Relaxed crystal structures

BaCu2GeSe4 (P3121), relaxed in r2SCAN+rVV10:
{"group": "P3_121", "cell": {"a": 6.493, "c": 16.159}, "sites": [["Ba", "3a", 0.4508, 0, "1/3"], ["Cu", "6c", 0.0752, 0.4289, 0.4217], ["Ge", "3b", 0.2866, 0, "5/6"], ["Se", "6c", 0.0372, 0.5317, 0.0517], ["Se", "6c", 0.1054, 0.7706, 0.4965]]}

BaCu2GeTe4 (P3121), relaxed in r2SCAN+rVV10:
{"group": "P3_121", "cell": {"a": 6.939, "c": 17.386}, "sites": [["Ba", "3a", 0.4753, 0, "1/3"], ["Cu", "6c", 0.08, 0.4443, 0.4193], ["Ge", "3b", 0.2843, 0, "5/6"], ["Te", "6c", 0.0296, 0.5391, 0.0515], ["Te", "6c", 0.1206, 0.7832, 0.4953]]}

BaCu2SiTe4 (P3121), relaxed in r2SCAN+rVV10:
{"group": "P3_121", "cell": {"a": 6.884, "c": 17.258}, "sites": [["Ba", "3a", 0.4751, 0, "1/3"], ["Cu", "6c", 0.079, 0.4386, 0.4194], ["Si", "3b", 0.2829, 0, "5/6"], ["Te", "6c", 0.0262, 0.5295, 0.054], ["Te", "6c", 0.1116, 0.7815, 0.4939]]}

TlCu2SbSe4 (P3121), relaxed in r2SCAN+rVV10:
{"group": "P3_121", "cell": {"a": 6.551, "c": 16.484}, "sites": [["Tl", "3a", 0.4756, 0, "1/3"], ["Cu", "6c", 0.0927, 0.456, 0.4205], ["Sb", "3b", 0.2819, 0, "5/6"], ["Se", "6c", 0.0251, 0.5427, 0.0482], ["Se", "6c", 0.1374, 0.7885, 0.4969]]}

BaCu2SnTe4 (P3121), relaxed in r2SCAN+rVV10:
{"group": "P3_121", "cell": {"a": 7.073, "c": 17.669}, "sites": [["Ba", "3a", 0.4723, 0, "1/3"], ["Cu", "6c", 0.0821, 0.4562, 0.4188], ["Sn", "3b", 0.2867, 0, "5/6"], ["Te", "6c", 0.0361, 0.5581, 0.0472], ["Te", "6c", 0.1378, 0.7872, 0.4987]]}

RbCu2SbSe4 (P3121), relaxed in r2SCAN:
{"group": "P3_121", "cell": {"a": 6.69, "c": 16.653}, "sites": [["Rb", "3a", 0.4477, 0, "1/3"], ["Cu", "6c", 0.0792, 0.4514, 0.4205], ["Sb", "3b", 0.2885, 0, "5/6"], ["Se", "6c", 0.0465, 0.5504, 0.048], ["Se", "6c", 0.1213, 0.776, 0.4981]]}

PbCu2SiTe4 (P3121), relaxed in r2SCAN:
{"group": "P3_121", "cell": {"a": 6.875, "c": 17.161}, "sites": [["Pb", "3a", 0.5278, 0, "1/3"], ["Cu", "6c", 0.1086, 0.4613, 0.422], ["Si", "3b", 0.265, 0, "5/6"], ["Te", "6c", 0.0232, 0.5091, 0.0527], ["Te", "6c", 0.1275, 0.7908, 0.4989]]}

BaCu2SnTe2Se2 (P3121), relaxed in r2SCAN+rVV10:
{"group": "P3_121", "cell": {"a": 6.877, "c": 16.97}, "sites": [["Ba", "3a", 0.4636, 0, "1/3"], ["Cu", "6c", 0.0657, 0.4514, 0.4261], ["Sn", "3b", 0.2616, 0, "5/6"], ["Te", "6c", 0.0468, 0.5598, 0.048], ["Se", "6c", 0.1325, 0.7816, 0.4999]]}

BaCu2TiTe4 (P3121), relaxed in r2SCAN:
{"group": "P3_121", "cell": {"a": 7.007, "c": 17.546}, "sites": [["Ba", "3a", 0.467, 0, "1/3"], ["Cu", "6c", 0.0794, 0.4655, 0.4193], ["Ti", "3b", 0.2834, 0, "5/6"], ["Te", "6c", 0.0393, 0.5434, 0.0523], ["Te", "6c", 0.1241, 0.7978, 0.4998]]}

BaCu2SnTe2Se2 (P3121), no spin, relaxed in r2SCAN+rVV10:
{"group": "P3_121", "cell": {"a": 6.854, "c": 17.121}, "sites": [["Ba", "3a", 0.4474, 0, "1/3"], ["Cu", "6c", 0.087, 0.4477, 0.4136], ["Sn", "3b", 0.3204, 0, "5/6"], ["Se", "6c", 0.038, 0.5591, 0.0457], ["Te", "6c", 0.1246, 0.7766, 0.5005]]}

RaCu2SnTe4 (P3121), relaxed in r2SCAN+rVV10:
{"group": "P3_121", "cell": {"a": 7.134, "c": 17.775}, "sites": [["Ra", "3a", 0.4661, 0, "1/3"], ["Cu", "6c", 0.0778, 0.4558, 0.4189], ["Sn", "3b", 0.2894, 0, "5/6"], ["Te", "6c", 0.0428, 0.561, 0.0472], ["Te", "6c", 0.1328, 0.7852, 0.4985]]}
